Relaxed structures: Fm-3m Pd(110) on R-3m SrCN2(01-12)

2 cells of Pd(110) on 1 of SrCN2(01-12), with [001] along [2-1-10]; the film is strained by +1.4% and +0.4% in the plane and −0.7% along its normal. The learned potential PET-MAD placed the film on the substrate, for up to three pairs of terminations. DFT then relaxed up to 6 Å on each side of the interface, with the rest of the substrate held and the rest of the film rigid, and the same atoms of each slab alone.

The interface (C6N12Pd18Sr6), relaxed in r2SCAN+rVV10:
42
Lattice="3.9522 0 0 0 5.533 0 0 0 43.2" pbc="T T F"
N 0.002 2.302 7.242
C 0.003 1.136 7.595
Sr 1.979 3.843 7.639
N 0.003 5.491 7.978
N 1.975 3.756 10.203
Sr 0.001 5.396 10.639
C 1.975 2.625 10.678
N 1.976 1.496 11.158
N 0 5.188 13.272
Sr 1.976 1.298 13.78
C 0 4.065 13.78
N 0 2.942 14.288
N 1.976 1.066 16.39
Sr 0 2.71 16.898
C 1.976 5.476 16.898
N 1.976 4.354 17.406
N 3.951 2.551 19.527
C 3.95 1.409 19.988
Sr 1.974 4.196 20
N 3.95 0.27 20.447
N 1.972 4.16 22.663
C 1.972 2.966 22.949
Sr 3.948 0.196 23.1
N 1.972 1.753 23.142
Pd 1.971 4.295 25.204
Pd 1.971 1.546 25.28
Pd 3.947 0.139 26.507
Pd 3.947 2.923 26.539
Pd 1.971 1.529 27.878
Pd 1.971 4.302 27.877
Pd 3.947 0.155 29.253
Pd 3.947 2.922 29.26
Pd 1.971 1.541 30.613
Pd 1.971 4.308 30.613
Pd 3.948 0.158 31.944
Pd 3.948 2.924 31.944
Pd 1.972 1.543 33.3
Pd 1.972 4.309 33.3
Pd 3.949 0.157 34.705
Pd 3.949 2.923 34.705
Pd 1.974 1.538 35.949
Pd 1.974 4.305 35.949

The strained slab of Fm-3m Pd(110) alone (Pd18), relaxed in r2SCAN+rVV10:
18
Lattice="3.9522 0 0 0 5.533 0 0 0 24" pbc="T T F"
Pd 1.967 1.561 6.666
Pd 1.967 4.327 6.666
Pd 3.943 0.177 7.885
Pd 3.943 2.944 7.885
Pd 1.966 1.56 9.299
Pd 1.966 4.327 9.299
Pd 3.942 0.177 10.649
Pd 3.942 2.944 10.649
Pd 1.966 1.561 12.008
Pd 1.966 4.327 12.008
Pd 3.943 0.177 13.34
Pd 3.943 2.944 13.34
Pd 1.968 1.562 14.695
Pd 1.968 4.329 14.695
Pd 3.945 0.176 16.101
Pd 3.945 2.943 16.101
Pd 1.97 1.558 17.344
Pd 1.97 4.324 17.344
